Relaxed surfaces of Pd5Si2 (C2/c)

Miller indices refer to the conventional cell with roughly a = 13.1 Å, b = 5.8 Å, c = 5.6 Å, beta = 97.7°. A slab's termination, or an adsorbate's site, needn't be the most stable one. Unless it was free, the lattice is the bulk crystal's, which may come from another functional.

A (111) slab with Pd2 beyond the crystal's formula (62 Pd and 24 Si atoms), relaxed in r2SCAN:
86
Lattice="8.018 0 0 2.9817 13.8534 0 0 0 25.9639" pbc="T T F"
Pd 5.552 12.473 7.542
Pd 4.374 0.719 7.933
Pd 3.009 3.664 7.886
Pd 4.141 10.156 7.871
Pd 5.688 7.553 8.025
Pd 9.586 11.255 8.148
Pd 8.153 4.289 8.187
Pd 7.096 9.965 8.774
Si 7.546 12.406 8.794
Si 6.136 5.446 8.859
Si 3.571 12.344 8.927
Pd 5.687 3.042 8.964
Si 2.009 5.519 9.009
Pd 6.774 0.028 9.243
Pd 8.191 6.999 9.236
Si 9.276 9.178 9.226
Si 7.84 2.185 9.302
Pd 1.606 0.693 9.356
Pd 3.029 7.686 9.375
Si 3.568 2.142 9.559
Si 5.072 9.077 9.681
Pd 4.101 5.073 10.046
Pd 5.578 11.877 10.182
Pd 1.687 3.382 10.371
Pd 3.117 10.339 10.445
Pd 4.248 0.226 10.8
Pd 7.231 4.608 10.823
Pd 8.652 11.573 10.759
Pd 5.744 7.13 10.852
Pd 8.356 8.814 11.409
Pd 6.841 1.84 11.461
Pd 1.707 6.026 11.479
Pd 3.193 12.975 11.496
Pd 4.187 2.828 11.814
Pd 5.664 9.73 11.904
Pd 1.773 1.354 12.295
Pd 3.268 8.259 12.328
Si 2.205 4.038 12.63
Si 7.583 10.939 12.729
Si 3.713 10.989 12.667
Si 6.086 3.971 12.775
Pd 4.261 5.477 12.857
Pd 5.745 12.422 12.876
Pd 7.226 6.172 13.088
Pd 8.71 13.118 13.107
Si 3.903 0.771 13.189
Si 5.388 7.656 13.234
Si 7.784 0.703 13.334
Si 9.258 7.606 13.297
Pd 9.703 10.335 13.636
Pd 8.216 3.388 13.669
Pd 5.802 1.913 14.15
Pd 7.307 8.865 14.06
Pd 3.148 2.901 14.503
Pd 1.76 5.619 14.468
Pd 3.246 12.569 14.485
Pd 4.615 9.781 14.554
Pd 2.758 0.133 15.141
Pd 7.227 11.465 15.112
Pd 5.742 4.516 15.164
Pd 4.319 7.021 15.205
Pd 1.836 8.255 15.519
Pd 8.302 1.359 15.593
Pd 7.393 6.718 15.781
Pd 8.87 13.522 15.917
Si 7.899 9.518 16.283
Si 6.422 2.6 16.405
Pd 8.383 4.048 16.608
Pd 9.942 10.909 16.589
Si 2.149 2.556 16.662
Pd 3.215 4.713 16.721
Si 3.695 9.417 16.738
Pd 4.78 11.596 16.728
Pd 4.303 1.699 17
Si 1.382 6.251 17.037
Si 2.944 13.076 16.955
Si 6.835 13.149 17.105
Si 5.425 6.189 17.17
Pd 5.875 8.63 17.19
Pd 1.837 0.452 17.777
Pd 3.385 7.339 17.816
Pd 7.283 11.042 17.939
Pd 5.615 4.023 18.031
Pd 6.981 1.077 18.078
Pd 8.83 8.439 18.093
Pd 7.419 6.122 18.422

A (111) slab with Pd2 beyond the crystal's formula (32 Pd and 12 Si atoms), relaxed in r2SCAN:
44
Lattice="7.0853 0 0 -1.6871 7.8385 0 0 0 25.9639" pbc="T T F"
Pd 0.787 2.811 7.555
Pd 3.345 1.92 7.855
Pd 5.433 4.079 7.973
Pd 1.139 7.028 8.161
Si 0.414 4.787 8.801
Pd 2.881 4.884 8.825
Si 1.324 0.901 8.936
Pd 5.614 6.612 9.231
Si 3.268 7.182 9.206
Pd 6.019 1.411 9.316
Si 4.191 3.07 9.66
Pd 1.375 2.954 10.189
Pd 3.42 0.886 10.438
Pd 5.974 4.101 10.819
Pd 1.025 6.039 10.76
Pd 3.792 6.329 11.398
Pd 0.823 0.404 11.477
Pd 3.468 3.491 11.905
Pd 5.411 1.457 12.317
Si 2.651 1.317 12.671
Si 1.886 5.121 12.728
Pd 0.834 3.009 12.897
Pd -0.486 5.759 13.067
Si 5.547 3.647 13.236
Si 4.783 7.451 13.293
Pd 2.022 7.311 13.647
Pd 3.966 5.277 14.059
Pd 1.213 0.526 14.487
Pd 3.642 2.439 14.566
Pd 1.459 4.667 15.145
Pd 6.409 2.729 15.204
Pd 5.701 0.044 15.526
Pd -1.027 5.814 15.775
Si 3.243 5.698 16.304
Pd 1.415 7.357 16.648
Pd 1.819 2.156 16.733
Si 4.165 1.586 16.758
Si 0.711 0.029 17.028
Pd 4.552 3.884 17.139
Si -0.066 3.981 17.163
Pd 6.295 1.74 17.803
Pd 2.001 4.689 17.991
Pd 4.088 6.848 18.109
Pd -0.439 5.957 18.409

A (111) slab with Pd3Si2 beyond the crystal's formula (58 Pd and 24 Si atoms), relaxed in r2SCAN:
82
Lattice="8.018 0 0 2.9817 13.8534 0 0 0 24.8345" pbc="T T F"
Pd 4.485 10.552 7.332
Pd 4.342 0.598 7.443
Pd 5.759 7.542 7.425
Pd 9.649 11.236 7.617
Pd 8.12 4.348 7.658
Si 6.111 5.436 8.314
Si 7.615 12.339 8.296
Pd 5.718 2.999 8.404
Pd 7.161 9.944 8.357
Si 1.947 5.547 8.499
Si 3.53 12.425 8.453
Pd 6.761 0.068 8.686
Pd 8.171 7.034 8.731
Si 9.329 9.166 8.744
Si 7.884 2.2 8.764
Pd 1.638 0.701 8.866
Pd 3.054 7.64 8.864
Si 3.61 2.16 8.991
Si 5.059 9.053 9.021
Pd 4.043 4.965 9.374
Pd 5.613 11.965 9.501
Pd 1.744 3.399 9.709
Pd 3.186 10.328 9.824
Pd 4.265 0.218 10.267
Pd 7.25 4.597 10.283
Pd 5.663 7.089 10.251
Pd 8.735 11.56 10.264
Pd 6.838 1.831 10.904
Pd 1.703 6.015 10.945
Pd 8.354 8.806 10.907
Pd 3.211 12.978 10.944
Pd 4.194 2.833 11.257
Pd 5.686 9.731 11.259
Pd 1.777 1.385 11.724
Pd 3.257 8.271 11.742
Si 2.191 4.007 12.042
Si 3.713 10.971 12.066
Si 6.088 3.98 12.217
Si 7.585 10.913 12.201
Pd 4.246 5.477 12.257
Pd 5.766 12.408 12.281
Si 3.902 0.762 12.617
Pd 7.205 6.187 12.554
Si 5.386 7.682 12.633
Pd 8.725 13.118 12.578
Si 7.798 0.734 12.792
Si 9.258 7.624 12.769
Pd 8.212 3.356 13.111
Pd 9.714 10.323 13.093
Pd 5.795 1.909 13.577
Pd 7.285 8.864 13.575
Pd 3.151 2.91 13.931
Pd 1.742 5.616 13.891
Pd 4.617 9.789 13.928
Pd 3.25 12.58 13.889
Pd 2.739 0.144 14.551
Pd 5.724 4.524 14.567
Pd 4.236 7.035 14.57
Pd 7.308 11.506 14.584
Pd 9.785 8.267 15.01
Pd 8.245 1.342 15.125
Pd 7.358 6.63 15.334
Pd 8.928 13.63 15.461
Si 6.38 2.582 15.844
Si 7.912 9.541 15.813
Pd 8.351 4.041 15.969
Pd 9.917 10.955 15.97
Si 2.105 2.541 16.071
Pd 3.228 4.673 16.149
Si 3.642 9.429 16.09
Pd 4.8 11.561 16.103
Si 3.006 13.047 16.336
Pd 4.271 1.742 16.431
Si 1.423 6.17 16.382
Si 5.356 6.256 16.539
Pd 5.81 8.651 16.477
Si 6.86 13.159 16.521
Pd 1.869 0.393 17.176
Pd 3.322 7.359 17.217
Pd 5.647 4.144 17.392
Pd 7.212 11.053 17.409
Pd 8.486 8.042 17.503

A (111) slab with Pd4Si4 beyond the crystal's formula (54 Pd and 24 Si atoms), relaxed in r2SCAN:
78
Lattice="8.018 0 0 2.9817 13.8534 0 0 0 24.6956" pbc="T T F"
Pd 0.526 2.127 7.386
Pd 4.319 5.899 7.62
Pd 5.824 12.805 7.618
Si 0.876 0.047 8.314
Si 2.357 6.972 8.343
Si 4.744 0.156 8.373
Pd 1.926 4.545 8.356
Si 6.132 7.114 8.466
Pd 3.393 11.475 8.461
Pd 2.952 1.634 8.629
Si 4.091 3.756 8.721
Pd 4.305 8.586 8.674
Pd 5.856 2.252 8.79
Si 5.575 10.707 8.813
Si 7.84 3.701 8.924
Pd 7.306 9.159 8.85
Si 9.375 10.446 8.853
Pd 8.253 6.505 9.28
Pd 9.798 13.505 9.358
Pd 7.584 11.847 9.534
Pd 5.98 4.942 9.648
Pd 1.877 8.581 10.148
Pd 0.457 1.727 10.191
Pd 3.497 6.101 10.282
Pd 5.031 13.008 10.268
Pd 3.008 3.352 10.838
Pd 4.452 0.632 10.853
Pd 5.905 7.569 10.913
Pd 4.49 10.244 10.899
Pd 9.883 11.238 11.141
Pd 8.383 4.356 11.197
Pd 5.953 2.908 11.643
Pd 7.434 9.849 11.647
Si 7.846 12.434 11.89
Si 6.371 5.54 11.984
Si 3.755 12.402 12.134
Pd 6.965 0.038 12.185
Si 2.254 5.508 12.163
Pd 8.439 7.011 12.172
Pd 1.887 0.768 12.523
Si 8.073 2.271 12.533
Pd 3.362 7.741 12.511
Si 9.553 9.231 12.561
Si 3.955 2.239 12.711
Si 5.462 9.198 12.806
Pd 5.874 11.783 13.048
Pd 4.373 4.871 13.053
Pd 1.944 3.423 13.499
Pd 3.425 10.394 13.555
Pd 4.421 0.21 13.782
Pd 5.874 7.147 13.842
Pd 8.818 11.388 13.796
Pd 7.318 4.427 13.857
Pd 6.829 1.677 14.414
Pd 8.277 8.624 14.428
Pd 1.851 6.052 14.505
Pd 3.413 13.052 14.547
Pd 4.346 2.837 15.048
Pd 5.724 9.786 15.161
Pd 3.51 8.127 15.338
Pd 2.073 1.273 15.415
Si 2.486 4.077 15.771
Si 3.933 11.186 15.843
Pd 6.002 12.473 15.845
Pd 4.47 5.526 15.905
Si 7.733 10.926 15.883
Si 6.235 4.023 15.975
Pd 9.003 13.046 16.022
Pd 7.374 6.145 16.066
Si 4.194 0.665 16.23
Pd 9.914 10.157 16.235
Pd 8.4 3.234 16.34
Si 5.582 7.623 16.323
Si 7.969 0.806 16.353
Si 9.45 7.731 16.381
Pd 6.007 1.88 17.076
Pd 7.484 8.827 17.077
Pd 1.782 5.652 17.309

A (111) slab with Pd2 beyond the crystal's formula (62 Pd and 24 Si atoms), relaxed in r2SCAN:
86
Lattice="7.0853 0 0 -3.3742 15.677 0 0 0 26.1028" pbc="T T F"
Pd -1.598 12.572 7.373
Pd 0.15 14.765 7.633
Pd -0.885 8.244 7.999
Pd 2.717 13.655 8.008
Pd 0.888 0.078 8.123
Pd 1.801 11.069 8.183
Pd 3.431 3.122 8.303
Pd 5.344 1.052 8.847
Si 1.162 8.871 8.863
Si 4.034 11.494 8.909
Si 0.333 12.8 8.938
Si 2.852 0.927 9.011
Si 1.868 4.709 9.109
Pd 3.633 9.097 9.078
Pd -0.765 10.659 9.303
Pd 0.8 2.641 9.369
Pd -0.402 5.392 9.443
Si 5.559 3.32 9.468
Si 4.848 7.091 9.482
Pd 2.038 6.933 9.872
Pd -2 13.425 9.868
Si 3.205 15.003 9.872
Pd 4.024 5.014 10.272
Pd 0.501 14.82 10.329
Pd 2.429 12.777 10.608
Pd -0.39 8.021 10.758
Pd 1.614 10.158 10.802
Pd 3.502 2.26 10.945
Pd 1.317 0.37 11.037
Pd 4.377 10.615 11.339
Pd 6.246 2.507 11.63
Pd 1.501 4.406 11.556
Pd -0.155 12.293 11.602
Pd 4.099 7.552 11.742
Pd 2.511 15.451 12.14
Pd -1.075 5.456 12.285
Pd -2.654 13.419 12.546
Si 3.376 5.342 12.608
Si 2.539 9.136 12.653
Pd 1.489 7.017 12.79
Si 1.638 13.3 12.801
Si 4.301 1.412 12.982
Pd -0.142 15.003 13.025
Si -0.912 7.666 13.121
Pd 0.157 9.752 13.078
Pd 1.899 2.061 13.313
Si -1.623 11.454 13.302
Si -2.525 15.619 13.449
Si 0.012 3.736 13.494
Pd 2.668 11.336 13.557
Pd 4.463 3.622 13.818
Pd 4.588 9.304 13.963
Pd 6.375 1.526 14.36
Pd 1.887 4.672 14.547
Pd 4.227 6.571 14.473
Pd 0.169 12.462 14.5
Pd 2.723 14.139 14.764
Pd 2.072 8.707 15.066
Pd -0.114 6.818 15.157
Pd 3.779 1.056 15.345
Pd -1.599 14.596 15.301
Pd -2.415 11.978 15.495
Pd -0.636 4.064 15.831
Pd -0.487 9.934 15.773
Pd 1.351 2.145 16.231
Si 3.895 9.751 16.231
Pd 2.015 11.33 16.235
Si 5.626 1.987 16.621
Si 4.915 5.758 16.634
Pd 3.791 3.686 16.66
Pd 2.588 6.437 16.734
Pd 0.779 14.096 16.799
Si 1.52 4.369 16.993
Pd 3.467 15.658 17.025
Si 0.536 8.151 17.091
Si 2.227 0.207 17.24
Si -0.319 11.955 17.165
Si 3.066 13.261 17.194
Pd 5.13 8.026 17.256
Pd -0.043 5.956 17.799
Pd -1.787 13.686 17.92
Pd 2.5 9 17.98
Pd 4.274 0.834 18.103
Pd 4.382 11.1 18.095
Pd -0.136 9.99 18.47
Pd 1.612 12.183 18.729

A (111) slab with PdSi2 beyond the crystal's formula (36 Pd and 16 Si atoms), relaxed in r2SCAN:
52
Lattice="7.0853 0 0 -1.6871 7.8385 0 0 0 27.5659" pbc="T T F"
Pd 1.108 7.003 7.219
Si 1.22 0.732 7.991
Si 0.433 4.88 7.963
Pd 2.915 4.93 8.042
Pd 5.569 6.472 8.234
Si 3.233 7.233 8.315
Pd 6.04 1.416 8.437
Si 4.311 3.134 8.47
Pd 1.296 2.897 8.908
Pd 3.378 1.071 9.168
Pd 6.021 4.09 9.742
Pd 1.065 6.217 9.882
Pd 3.868 6.275 10.415
Pd 0.838 0.416 10.459
Pd 3.44 3.474 10.753
Pd 5.358 1.402 11.265
Si 2.737 1.258 11.521
Si 1.895 5.065 11.73
Pd 0.821 2.963 11.814
Pd -0.472 5.683 12.133
Si 5.521 3.592 12.151
Si 4.806 7.411 12.26
Pd 2.085 7.282 12.616
Pd 3.973 5.198 13.03
Pd 1.265 0.468 13.413
Pd 3.501 2.462 13.444
Pd 6.296 2.542 14.122
Pd 1.447 4.536 14.153
Pd 4.137 7.644 14.536
Pd -1.06 5.56 14.95
Si 3.304 5.431 15.306
Si 4.276 1.411 15.415
Pd 1.497 7.159 15.433
Pd 1.89 2.041 15.752
Si -0.87 7.777 15.836
Si -0.025 3.745 16.045
Pd 4.439 3.602 16.301
Pd 6.357 1.53 16.813
Pd 1.874 4.588 17.107
Pd 4.242 6.567 17.151
Pd -0.04 6.625 17.684
Pd 3.777 0.913 17.824
Pd -0.666 3.933 18.398
Pd 1.415 2.106 18.658
Si 5.486 1.869 19.096
Pd 3.758 3.588 19.129
Si 4.878 5.609 19.251
Pd 2.541 6.37 19.332
Pd 6.882 0.073 19.524
Si 2.279 0.123 19.603
Si 1.492 4.271 19.575
Pd -0.083 5.839 20.347

A (111) slab with Pd4 beyond the crystal's formula (64 Pd and 24 Si atoms), relaxed in r2SCAN:
88
Lattice="7.0853 0 0 -3.3742 15.677 0 0 0 26.1028" pbc="T T F"
Pd -2.552 12.683 7.328
Pd -0.376 14.548 7.665
Pd 3.52 6.209 7.935
Pd -0.844 8.175 8.025
Pd 2.24 13.944 7.962
Pd 0.679 0.206 8.05
Pd 3.453 3.237 8.236
Pd 1.914 11.153 8.182
Pd 5.231 1.099 8.799
Si 1.192 8.916 8.83
Si 2.757 0.96 8.872
Pd 3.635 9.007 9.016
Si 1.917 4.842 9.078
Si 0.355 12.784 9.066
Pd -0.716 10.684 9.246
Si 4.068 11.36 9.154
Pd 0.832 2.731 9.333
Si 5.563 3.336 9.394
Pd -0.397 5.389 9.458
Si 4.92 7.069 9.58
Pd -1.99 13.425 9.818
Si 3.157 15.017 9.813
Pd 1.914 7.019 10.061
Pd 0.461 14.89 10.268
Pd 4.046 4.97 10.416
Pd 2.447 12.795 10.557
Pd 3.444 2.233 10.848
Pd -0.452 8.156 10.846
Pd 1.663 10.154 10.806
Pd 1.268 0.376 10.967
Pd 4.458 10.475 11.385
Pd 6.189 2.523 11.569
Pd 1.494 4.433 11.551
Pd -0.145 12.3 11.592
Pd 4.091 7.543 11.815
Pd 2.493 15.432 12.084
Pd -1.042 5.496 12.336
Pd -2.669 13.405 12.515
Si 3.344 5.364 12.677
Si 2.541 9.143 12.705
Si 1.647 13.278 12.778
Si 4.286 1.388 12.887
Pd 1.476 7.038 12.879
Pd -0.171 14.968 12.977
Pd 0.185 9.787 13.126
Pd 1.912 2.04 13.224
Si -0.897 7.69 13.216
Si -1.632 11.477 13.325
Si 0.045 3.714 13.426
Si -2.527 15.612 13.397
Pd 2.683 11.35 13.588
Pd 4.431 3.582 13.767
Pd 4.607 9.323 14.019
Pd 6.382 1.535 14.287
Pd 4.285 6.555 14.534
Pd 0.159 12.455 14.511
Pd 1.895 4.645 14.552
Pd 2.642 14.28 14.718
Pd 2.121 8.701 15.135
Pd 3.84 0.922 15.257
Pd -0.055 6.845 15.255
Pd -1.649 14.601 15.297
Pd -2.433 11.96 15.546
Pd -0.657 4.107 15.687
Pd -0.447 9.865 15.835
Pd 1.475 2.059 16.042
Si 3.942 9.737 16.29
Pd 2.004 11.33 16.285
Si 5.554 2.009 16.522
Pd 3.785 3.689 16.645
Si 4.911 5.741 16.709
Pd 2.556 6.347 16.769
Si 3.032 13.395 16.949
Pd 0.73 14.071 16.857
Si 1.471 4.236 17.024
Si -0.341 11.971 17.037
Pd 6.839 0.071 17.087
Si 0.631 8.118 17.231
Si 2.197 0.162 17.272
Pd 5.243 7.979 17.303
Pd -0.065 5.841 17.867
Pd -1.9 13.602 17.921
Pd 4.232 0.903 18.077
Pd 2.709 8.872 18.052
Pd -2.226 10.811 18.141
Pd -0.132 2.869 18.167
Pd 0.39 10.206 18.438
Pd 2.567 12.071 18.774

A (111) slab with Pd6 beyond the crystal's formula (66 Pd and 24 Si atoms), relaxed in r2SCAN:
90
Lattice="8.018 0 0 2.9817 13.8534 0 0 0 26.1028" pbc="T T F"
Pd 6.24 6.802 7.367
Pd 7.724 4.261 7.647
Pd 9.45 11.035 7.608
Pd 8.118 8.705 7.903
Pd 6.525 1.814 7.958
Pd 1.606 6.195 8.016
Pd 3.168 13.113 8.05
Pd 3.91 2.832 8.227
Pd 5.507 9.698 8.165
Si 1.821 4.006 8.833
Pd 3.041 8.461 8.836
Si 3.458 10.91 8.816
Pd 1.47 1.571 8.905
Si 7.458 10.852 8.994
Si 5.861 3.955 9.07
Si 3.636 0.695 9.236
Pd 4.027 5.469 9.269
Si 5.203 7.589 9.255
Pd 5.598 12.359 9.266
Pd 8.433 13.092 9.368
Si 7.435 0.667 9.737
Si 8.999 7.606 9.742
Pd 7 6.087 9.81
Pd 7.905 3.41 10.248
Pd 9.478 10.316 10.208
Pd 5.435 1.864 10.52
Pd 7.008 8.822 10.512
Pd 2.96 3.162 10.815
Pd 4.532 10.067 10.782
Pd 1.572 5.628 10.938
Pd 3.054 12.551 10.879
Pd 2.7 0.379 11.438
Pd 4.219 7.296 11.436
Pd 7.085 11.466 11.517
Pd 5.483 4.478 11.592
Pd 8.012 1.275 11.981
Pd 9.495 8.201 12.003
Pd 8.614 13.672 12.401
Pd 7.112 6.735 12.489
Si 3.413 9.422 12.736
Si 7.581 9.488 12.74
Si 1.907 2.494 12.79
Si 6.065 2.513 12.766
Pd 9.611 10.912 12.912
Pd 8.074 3.956 12.985
Pd 4.56 11.601 13.118
Pd 3.023 4.645 13.191
Si 6.569 13.045 13.337
Si 10.728 13.063 13.313
Si 5.053 6.07 13.363
Si 9.222 6.135 13.367
Pd 5.523 8.822 13.614
Pd 4.02 1.886 13.702
Pd 1.641 0.429 14.122
Pd 3.139 7.356 14.1
Pd 7.151 11.079 14.511
Pd 5.549 4.091 14.586
Pd 6.952 1.325 14.665
Pd 8.415 8.261 14.667
Pd 1.562 3.007 15.224
Pd 3.044 9.93 15.165
Pd 8.102 5.491 15.321
Pd 9.674 12.395 15.288
Pd 5.626 6.735 15.591
Pd 7.2 13.694 15.583
Pd 3.157 5.242 15.895
Pd 4.729 12.148 15.855
Pd 5.634 9.471 16.293
Si 2.218 1.037 16.365
Si 3.635 7.951 16.361
Pd 4.201 2.466 16.735
Pd 7.036 3.199 16.837
Si 7.431 7.969 16.848
Pd 8.607 10.089 16.833
Si 6.016 1.009 16.867
Si 6.773 11.603 17.033
Si 5.176 4.706 17.109
Pd 0.164 0.133 17.198
Si 1.158 4.648 17.287
Pd 1.575 7.097 17.266
Si 2.795 11.551 17.27
Pd 7.127 5.859 17.938
Pd 8.725 12.725 17.876
Pd 1.448 2.445 18.053
Pd 3.01 9.363 18.087
Pd 6.11 13.743 18.145
Pd 4.516 6.853 18.2
Pd 3.184 4.523 18.495
Pd 4.91 11.297 18.456
Pd 6.394 8.755 18.736

A (111) slab with Pd6 beyond the crystal's formula (66 Pd and 24 Si atoms), relaxed in r2SCAN:
90
Lattice="8.018 0 0 2.9817 13.8534 0 0 0 26.939" pbc="T T F"
Pd 3.085 13.225 7.444
Pd 5.858 0.861 7.713
Pd 8.21 7.022 8.004
Pd 8.723 12.02 8.339
Pd 6.764 4.715 8.352
Pd 2.01 9.137 8.397
Pd 8.258 2.137 8.47
Pd 4.229 5.856 8.614
Pd 5.756 12.69 8.623
Pd 1.74 4.526 9.206
Si 2.188 6.977 9.255
Si 0.842 0.106 9.428
Si 6.24 6.928 9.401
Si 4.642 0.069 9.469
Pd 3.318 11.435 9.521
Pd 2.842 1.597 9.701
Si 3.927 3.799 9.708
Pd 4.41 8.462 9.738
Pd 7.255 9.123 9.811
Si 5.476 10.621 9.825
Pd 5.693 2.337 9.985
Si 9.219 10.518 10.052
Si 7.755 3.683 10.163
Pd 9.741 13.533 10.536
Pd 8.259 6.447 10.647
Pd 7.362 11.817 10.818
Pd 5.797 4.969 10.953
Pd 3.298 6.146 11.226
Pd 0.424 1.739 11.341
Pd 1.898 8.64 11.29
Pd 4.891 13.025 11.329
Pd 3.02 3.392 11.89
Pd 4.38 0.611 11.956
Pd 5.885 7.588 11.99
Pd 4.474 10.256 11.973
Pd 9.856 11.269 12.279
Pd 8.347 4.324 12.396
Pd 5.955 2.851 12.833
Pd 7.442 9.807 12.79
Si 7.869 12.478 13.09
Si 2.252 5.532 13.212
Si 6.407 5.602 13.167
Pd 8.438 7.025 13.336
Si 3.726 12.408 13.271
Pd 6.942 0.065 13.352
Pd 1.888 0.754 13.602
Pd 3.384 7.714 13.587
Si 8.074 2.247 13.727
Si 9.582 9.224 13.667
Si 3.919 2.177 13.772
Si 5.439 9.154 13.848
Pd 4.371 4.927 14.106
Pd 5.866 11.825 14.149
Pd 1.979 3.455 14.543
Pd 3.452 10.363 14.66
Pd 4.441 0.191 14.949
Pd 7.306 4.387 15.049
Pd 5.947 7.167 14.983
Pd 8.833 11.376 14.966
Pd 1.885 6.04 15.598
Pd 8.417 8.607 15.61
Pd 3.392 12.993 15.649
Pd 7.028 1.633 15.713
Pd 4.529 2.81 15.986
Pd 5.946 9.815 16.121
Pd 2.068 1.332 16.292
Pd 3.567 8.099 16.403
Si 2.571 4.096 16.776
Si 4.089 11.114 16.887
Pd 4.633 5.442 16.954
Si 7.832 11.011 17.114
Pd 6.053 12.51 17.128
Si 6.399 3.98 17.231
Pd 7.484 6.182 17.238
Pd 8.898 13.17 17.201
Pd 9.99 10.197 17.418
Si 4.086 0.851 17.538
Si 5.684 7.71 17.47
Si 9.484 7.673 17.511
Si 8.138 0.802 17.684
Pd 8.586 3.252 17.733
Pd 6.097 1.922 18.325
Pd 7.552 8.942 18.316
Pd 2.068 5.642 18.469
Pd 3.28 12.496 18.542
Pd 3.562 3.063 18.587
Pd 4.585 9.612 18.6
Pd 2.117 0.757 18.935
Pd 4.468 6.918 19.226
Pd 2.205 8.408 19.495

A (111) slab with Pd beyond the crystal's formula (56 Pd and 22 Si atoms), relaxed in r2SCAN:
78
Lattice="8.018 0 0 2.9817 13.8534 0 0 0 24.8345" pbc="T T F"
Pd 4.243 10.376 7.427
Pd 9.612 11.342 7.529
Pd 5.48 7.483 7.577
Pd 8.105 4.337 7.706
Pd 6.964 9.893 8.291
Si 1.937 5.621 8.424
Si 6.208 5.476 8.482
Si 3.457 12.412 8.542
Pd 5.7 3.045 8.628
Pd 8.124 7.089 8.675
Si 9.175 9.36 8.682
Pd 6.74 0.139 8.808
Pd 2.891 7.798 8.791
Pd 1.628 0.654 8.905
Si 3.708 1.873 8.864
Si 7.91 2.233 8.963
Si 4.955 9.052 9.203
Pd 4.049 5.194 9.385
Pd 1.963 3.385 9.503
Pd 5.512 11.865 9.506
Pd 3.03 10.393 9.945
Pd 8.487 11.575 10.005
Pd 4.199 0.12 10.263
Pd 7.379 4.492 10.391
Pd 5.76 7.119 10.369
Pd 1.717 6.018 10.874
Pd 8.367 8.84 10.858
Pd 6.791 1.768 11.046
Pd 3.189 13.007 11.021
Pd 4.206 2.848 11.142
Pd 5.658 9.746 11.355
Pd 1.763 1.425 11.698
Pd 3.272 8.249 11.737
Si 2.142 3.965 11.891
Si 3.728 11.013 12.146
Si 7.632 10.955 12.066
Pd 5.764 12.429 12.242
Si 6.057 3.938 12.275
Pd 4.237 5.479 12.326
Pd 8.734 13.115 12.509
Si 3.933 0.803 12.56
Pd 7.207 6.166 12.592
Si 9.243 7.582 12.688
Si 5.339 7.64 12.768
Si 7.847 0.777 12.944
Pd 8.227 3.317 13.136
Pd 9.699 10.346 13.097
Pd 7.313 8.849 13.479
Pd 5.784 1.893 13.693
Pd 3.199 2.974 13.788
Pd 1.764 5.588 13.813
Pd 4.604 9.755 13.977
Pd 3.236 12.577 13.96
Pd 2.61 0.249 14.444
Pd 7.211 11.476 14.465
Pd 5.79 4.622 14.572
Pd 4.484 7.02 14.83
Pd 1.923 8.201 14.89
Pd 8.026 1.357 15.332
Pd 7.459 6.73 15.328
Pd 8.922 13.401 15.449
Si 8.016 9.543 15.631
Si 2.079 2.508 15.872
Pd 8.361 4.087 15.929
Si 6.282 2.868 15.97
Pd 3.249 4.602 16.026
Pd 10.08 10.797 16.044
Pd 4.289 1.696 16.207
Si 3.796 9.235 16.153
Pd 4.847 11.506 16.16
Si 1.496 6.182 16.293
Si 3.016 12.974 16.411
Si 6.763 13.119 16.352
Pd 6.007 8.702 16.543
Pd 1.884 0.405 17.128
Pd 3.359 7.253 17.306
Pd 7.491 11.112 17.257
Pd 8.728 8.219 17.408

A (111) slab with PdSi4 beyond the crystal's formula (56 Pd and 26 Si atoms), relaxed in r2SCAN:
82
Lattice="8.018 0 0 2.9817 13.8534 0 0 0 28.4546" pbc="T T F"
Pd 1.945 5.969 9.132
Pd 4.349 2.914 9.416
Si 3.151 10.425 9.362
Pd 3.595 12.676 9.576
Pd 6.255 12.813 9.635
Pd 5.45 10.024 9.705
Pd 1.906 1.494 9.958
Si 2.299 3.91 10.046
Si 7.683 11.049 10.112
Si 6.167 4.075 10.338
Pd 3.246 8.31 10.283
Pd 4.319 5.536 10.513
Si 4.113 0.868 10.617
Pd 7.164 6.153 10.693
Si 9.155 7.458 10.699
Pd 8.868 13.132 10.658
Si 7.886 0.737 10.844
Si 5.423 7.717 10.887
Pd 8.283 3.405 11.155
Pd 9.717 10.492 11.162
Pd 7.446 8.933 11.273
Si 5.013 11.802 11.38
Pd 5.959 1.972 11.531
Pd 3.366 3.002 12.044
Pd 1.773 5.566 11.966
Pd 3 12.577 12.309
Pd 2.684 0.157 12.478
Pd 4.973 9.677 12.463
Pd 7.166 11.514 12.589
Pd 5.701 4.526 12.803
Pd 4.141 7.045 12.846
Pd 9.601 8.256 12.977
Pd 8.058 1.325 13.214
Pd 7.104 6.926 13.407
Pd 8.594 13.762 13.537
Si 7.396 9.42 13.706
Si 2.013 2.475 13.831
Si 6.059 2.505 13.922
Pd 8.2 4.006 13.991
Pd 9.5 10.871 14.142
Si 3.35 9.354 14.174
Pd 3.135 4.686 14.312
Si 9.284 6.204 14.281
Pd 4.434 11.551 14.464
Si 6.575 13.052 14.533
Si 10.621 13.083 14.624
Si 5.238 6.138 14.749
Pd 4.04 1.795 14.918
Pd 5.53 8.631 15.048
Pd 1.595 0.379 15.241
Pd 3.033 7.301 15.477
Pd 8.493 8.513 15.609
Pd 6.933 11.031 15.651
Pd 5.468 4.043 15.866
Pd 6.969 1.547 15.976
Pd 7.661 5.88 15.992
Pd 1.616 2.98 16.146
Pd 9.268 12.556 16.41
Pd 2.843 9.991 16.489
Pd 6.675 13.586 16.924
Si 7.621 3.756 17.075
Pd 5.188 6.624 17.182
Pd 2.917 5.065 17.292
Pd 4.351 12.153 17.3
Si 1.766 0.967 17.611
Si 7.211 7.84 17.568
Si 5.54 0.836 17.838
Pd 3.766 2.426 17.797
Si 3.479 8.1 17.756
Pd 5.47 9.404 17.761
Pd 8.315 10.021 17.942
Si 6.467 11.483 18.116
Pd 9.388 7.247 18.172
Si 4.951 4.508 18.342
Si 10.335 11.647 18.409
Pd 7.746 0.21 18.497
Pd 7.184 5.533 18.75
Pd 6.379 2.745 18.819
Pd 1.021 2.881 18.878
Pd 8.285 12.643 19.039
Si 1.465 5.133 19.093
Pd 2.671 9.589 19.323
